Relaxed crystal structures

YCoGaTe5 (P4/nmm), relaxed in r2SCAN+rVV10:
{"group": "P4/nmm", "origin": 2, "cell": {"a": 4.34, "c": 21.651}, "sites": [["Y", "2c", 0.25, 0.25, 0.3869], ["Co", "2a", 0.75, 0.25, 0], ["Ga", "2c", 0.25, 0.25, 0.9309], ["Te", "2b", 0.75, 0.25, 0.5], ["Te", "2c", 0.25, 0.25, 0.072], ["Te", "2c", 0.25, 0.25, 0.2329], ["Te", "2c", 0.25, 0.25, 0.6509], ["Te", "2c", 0.25, 0.25, 0.8017]]}

YCoGaTe5 (P3m1), relaxed in r2SCAN+rVV10:
{"group": "P3m1", "cell": {"a": 4.069, "c": 15.951}, "sites": [["Co", "1a", 0, 0, 0], ["Te", "1b", "1/3", "2/3", 0.0718], ["Te", "1c", "2/3", "1/3", 0.2576], ["Y", "1a", 0, 0, 0.3694], ["Te", "1b", "1/3", "2/3", 0.4918], ["Ga", "1b", "1/3", "2/3", 0.6516], ["Te", "1a", 0, 0, 0.7284], ["Te", "1c", "2/3", "1/3", 0.9277]]}

YCoGaTe5 (P1), relaxed in r2SCAN+rVV10:
{"group": "P1", "cell": {"a": 7.451, "b": 7.441, "c": 20.274, "alpha": 90.18, "beta": 95.46, "gamma": 119.97}, "sites": [["Co", "1a", 0.3333, 0.1667, 0], ["Co", "1a", 0.8415, 0.1791, -0.0014], ["Co", "1a", 0.3366, 0.6811, -0.0024], ["Co", "1a", 0.8245, 0.674, -0.0009], ["Te", "1a", 0.0218, 0.0182, 0.065], ["Te", "1a", 0.5313, 0.0206, 0.0626], ["Te", "1a", 0.0246, 0.526, 0.0595], ["Te", "1a", 0.5137, 0.5161, 0.0608], ["Te", "1a", 0.1527, 0.3316, 0.9311], ["Te", "1a", 0.6421, 0.325, 0.9327], ["Te", "1a", 0.1327, 0.824, 0.9306], ["Te", "1a", 0.644, 0.8353, 0.9287], ["Ga", "1a", 0.0583, 0.0439, 0.205], ["Te", "1a", 0.408, 0.0468, 0.2235], ["Te", "1a", 0.0646, 0.3922, 0.2212], ["Te", "1a", 0.7212, 0.7012, 0.222], ["Y", "1a", 0.432, 0.7308, 0.3146], ["Y", "1a", 0.7642, 0.3949, 0.3152], ["Te", "1a", 0.8024, 0.0784, 0.3991], ["Te", "1a", 0.1286, 0.748, 0.4007], ["Te", "1a", 0.4597, 0.4098, 0.401], ["Y", "1a", 0.1586, 0.4284, 0.491], ["Y", "1a", 0.8265, 0.7622, 0.491], ["Te", "1a", 0.2158, 0.1104, 0.5687], ["Te", "1a", 0.5193, 0.8073, 0.5662], ["Te", "1a", 0.8257, 0.4157, 0.5689], ["Ga", "1a", 0.2241, 0.1342, 0.6943], ["Ga", "1a", 0.5622, 0.7939, 0.6915], ["Ga", "1a", 0.9031, 0.4741, 0.6944], ["Te", "1a", 0.9101, 0.1409, 0.75], ["Te", "1a", 0.2563, 0.814, 0.7502], ["Te", "1a", 0.5832, 0.4784, 0.7505]]}

YCoGaTe5 (C2/m), relaxed in r2SCAN+rVV10:
{"group": "C2/m", "cell": {"a": 34.389, "b": 4.11, "c": 8.394, "beta": 127.88}, "sites": [["Y", "4i", 0.3883, 0, -0.0509], ["Co", "4i", 0.7932, 0, -0.0264], ["Ga", "4i", 0.0596, 0, 0.3812], ["Te", "4i", 0.1312, 0, 0.3579], ["Te", "4i", 0.5018, 0, 0.2535], ["Te", "4i", 0.8906, 0, 0.2157], ["Te", "4i", 0.7212, 0, 0.2561], ["Te", "4i", 0.2945, 0, 0.1598]]}

YCoGaTe5 (P-1), relaxed in r2SCAN+rVV10:
{"group": "P-1", "cell": {"a": 7.557, "b": 7.537, "c": 19.683, "alpha": 96.61, "beta": 87.44, "gamma": 120.14}, "sites": [["Co", "1a", 0, 0, 0], ["Co", "1d", 0.5, 0, 0], ["Co", "1c", 0, 0.5, 0], ["Co", "1e", 0.5, 0.5, 0], ["Te", "2i", 0.1696, 0.8561, 0.0671], ["Te", "2i", 0.669, 0.8533, 0.0658], ["Te", "2i", 0.1714, 0.3562, 0.0656], ["Te", "2i", 0.6682, 0.3553, 0.0662], ["Ga", "2i", 0.1753, 0.9086, 0.2128], ["Te", "2i", 0.515, 0.9162, 0.2329], ["Te", "2i", 0.163, 0.2477, 0.2352], ["Te", "2i", 0.8328, 0.5827, 0.2359], ["Y", "2i", 0.5, 0.605, 0.3247], ["Y", "2i", 0.8397, 0.2847, 0.3261], ["Te", "2i", 0.8438, 0.9741, 0.4196], ["Te", "2i", 0.1818, 0.6323, 0.416], ["Te", "2i", 0.5212, 0.3161, 0.4155], ["Ga", "2i", 0.1926, 0.9814, 0.4404]]}

YCoGaTe5 (P-1), relaxed in r2SCAN+rVV10:
{"group": "P-1", "cell": {"a": 7.457, "b": 7.454, "c": 39.509, "alpha": 90.96, "beta": 88.24, "gamma": 120}, "sites": [["Co", "2i", 0.2375, -0.0063, 0.0718], ["Co", "2i", 0.7449, 0.0049, 0.0716], ["Co", "2i", 0.2392, 0.5025, 0.0705], ["Co", "2i", 0.734, 0.5027, 0.0715], ["Te", "2i", 0.0822, 0.1659, 0.0374], ["Te", "2i", 0.5769, 0.1661, 0.0386], ["Te", "2i", 0.0719, 0.6629, 0.037], ["Te", "2i", 0.5783, 0.6734, 0.037], ["Te", "2i", 0.8996, 0.8336, 0.1059], ["Te", "2i", 0.4057, 0.8324, 0.1043], ["Te", "2i", 0.9025, 0.3413, 0.1038], ["Te", "2i", 0.3942, 0.3311, 0.1037], ["Ga", "2i", 0.8821, 0.8306, 0.1784], ["Te", "2i", 0.2236, 0.8306, 0.1879], ["Te", "2i", 0.8826, 0.1751, 0.1871], ["Te", "2i", 0.5392, 0.4851, 0.1872], ["Y", "2i", 0.2099, 0.4987, 0.2339], ["Y", "2i", 0.5416, 0.1621, 0.2343], ["Te", "2i", 0.5407, 0.8307, 0.2779], ["Te", "2i", 0.8688, 0.4993, 0.2784], ["Te", "2i", 0.2003, 0.1629, 0.2784], ["Y", "2i", 0.8608, 0.1646, 0.324], ["Y", "2i", 0.5276, 0.4981, 0.324], ["Te", "2i", 0.8855, 0.8317, 0.3633], ["Te", "2i", 0.1884, 0.5273, 0.3636], ["Te", "2i", 0.4928, 0.1361, 0.3636], ["Ga", "2i", 0.8384, 0.8325, 0.4272], ["Ga", "2i", 0.1776, 0.4925, 0.4274], ["Ga", "2i", 0.5176, 0.1723, 0.4274], ["Te", "2i", 0.5043, 0.8327, 0.4563], ["Te", "2i", 0.8427, 0.5025, 0.4564], ["Te", "2i", 0.173, 0.1628, 0.4564]]}

YCoGaTe5 (P1), relaxed in r2SCAN+rVV10:
{"group": "P1", "cell": {"a": 7.461, "b": 7.463, "c": 39.301, "alpha": 90.71, "beta": 88.34, "gamma": 120}, "sites": [["Co", "1a", 0.3333, 0.1667, 0], ["Co", "1a", 0.835, 0.1693, 0], ["Co", "1a", 0.3331, 0.6676, 0.0018], ["Co", "1a", 0.832, 0.6678, -0.0002], ["Co", "1a", 0.3521, 0.1712, 0.8585], ["Co", "1a", 0.8571, 0.1698, 0.8582], ["Co", "1a", 0.3559, 0.6692, 0.8583], ["Co", "1a", 0.8544, 0.6657, 0.86], ["Te", "1a", 0.0238, -0.0021, 0.8253], ["Te", "1a", 0.526, 0.0057, 0.8269], ["Te", "1a", 0.0266, 0.504, 0.8253], ["Te", "1a", 0.5305, 0.5045, 0.8255], ["Te", "1a", 0.1825, 0.3378, 0.8922], ["Te", "1a", 0.6806, 0.3322, 0.8931], ["Te", "1a", 0.1829, 0.8358, 0.8929], ["Te", "1a", 0.6846, 0.8348, 0.8929], ["Te", "1a", 0.0056, 0.0017, 0.966], ["Te", "1a", 0.5063, 0.0013, 0.9671], ["Te", "1a", 0.0061, 0.5027, 0.9669], ["Te", "1a", 0.5037, 0.5005, 0.9669], ["Te", "1a", 0.1628, 0.3313, 0.0352], ["Te", "1a", 0.6613, 0.3345, 0.0353], ["Te", "1a", 0.1561, 0.8324, 0.0352], ["Te", "1a", 0.6646, 0.8387, 0.0353], ["Y", "1a", -0.0134, 0.0005, 0.0921], ["Te", "1a", 0.3164, 0.0023, 0.1346], ["Te", "1a", -0.0221, 0.3344, 0.135], ["Te", "1a", 0.6455, 0.6641, 0.135], ["Y", "1a", 0.6397, -0.001, 0.1812], ["Y", "1a", -0.0266, 0.6679, 0.1811], ["Y", "1a", 0.3044, 0.3316, 0.1812], ["Te", "1a", -0.035, -0.0012, 0.2268], ["Te", "1a", 0.2988, 0.6653, 0.2263], ["Te", "1a", 0.6323, 0.3323, 0.2261], ["Y", "1a", 0.292, -0.0014, 0.2723], ["Te", "1a", 0.6244, -0.0019, 0.3153], ["Te", "1a", -0.0535, 0.6589, 0.3153], ["Te", "1a", 0.2856, 0.3377, 0.3152], ["Y", "1a", -0.0419, -0.0021, 0.3615], ["Y", "1a", 0.2782, 0.6771, 0.3618], ["Y", "1a", 0.5979, 0.318, 0.3616], ["Te", "1a", 0.2706, -0.0023, 0.4071], ["Te", "1a", -0.0631, 0.33, 0.4052], ["Te", "1a", 0.6053, 0.6641, 0.4053], ["Ga", "1a", -0.0544, 0.3292, 0.4724], ["Ga", "1a", 0.5825, 0.647, 0.4727], ["Te", "1a", 0.5811, -0.0047, 0.4895], ["Te", "1a", -0.0583, 0.6768, 0.4896], ["Te", "1a", 0.2596, 0.3208, 0.496], ["Ga", "1a", 0.5822, -0.004, 0.5573], ["Ga", "1a", -0.1044, 0.6304, 0.557], ["Te", "1a", -0.0803, -0.0111, 0.576], ["Te", "1a", 0.244, 0.6379, 0.5757], ["Te", "1a", 0.5656, 0.3133, 0.5804], ["Ga", "1a", -0.1301, -0.0296, 0.6438], ["Ga", "1a", 0.2321, 0.6617, 0.6434], ["Te", "1a", 0.2314, 0.0067, 0.6607], ["Te", "1a", -0.1291, 0.3206, 0.6604], ["Te", "1a", 0.5441, 0.6623, 0.6716], ["Ga", "1a", 0.1993, -0.0334, 0.7284], ["Ga", "1a", -0.1122, 0.3092, 0.7279], ["Te", "1a", 0.5401, -0.0409, 0.7484], ["Te", "1a", -0.1389, 0.6328, 0.747], ["Te", "1a", 0.2159, 0.3102, 0.7494]]}

YCoGaTe5 (C2/m), relaxed in r2SCAN+rVV10:
{"group": "C2/m", "cell": {"a": 15.878, "b": 3.955, "c": 28.905, "beta": 103.09}, "sites": [["Y", "4i", 0.0181, 0, 0.1259], ["Y", "4i", 0.2146, 0, 0.0715], ["Co", "4i", 0.0269, 0, 0.4136], ["Co", "4i", 0.3071, 0, 0.4584], ["Ga", "4i", 0.097, 0, 0.6506], ["Ga", "4i", 0.4672, 0, 0.24], ["Te", "4i", 0.0748, 0, 0.2476], ["Te", "4i", 0.159, 0, 0.9586], ["Te", "4i", 0.1619, 0, 0.4811], ["Te", "4i", 0.2325, 0, 0.5991], ["Te", "4i", 0.3216, 0, 0.8469], ["Te", "4i", 0.3438, 0, 0.2891], ["Te", "4i", 0.3885, 0, 0.1512], ["Te", "4i", 0.4197, 0, 0.6303], ["Te", "4i", 0.445, 0, 0.9525], ["Te", "4i", 0.4599, 0, 0.4483]]}
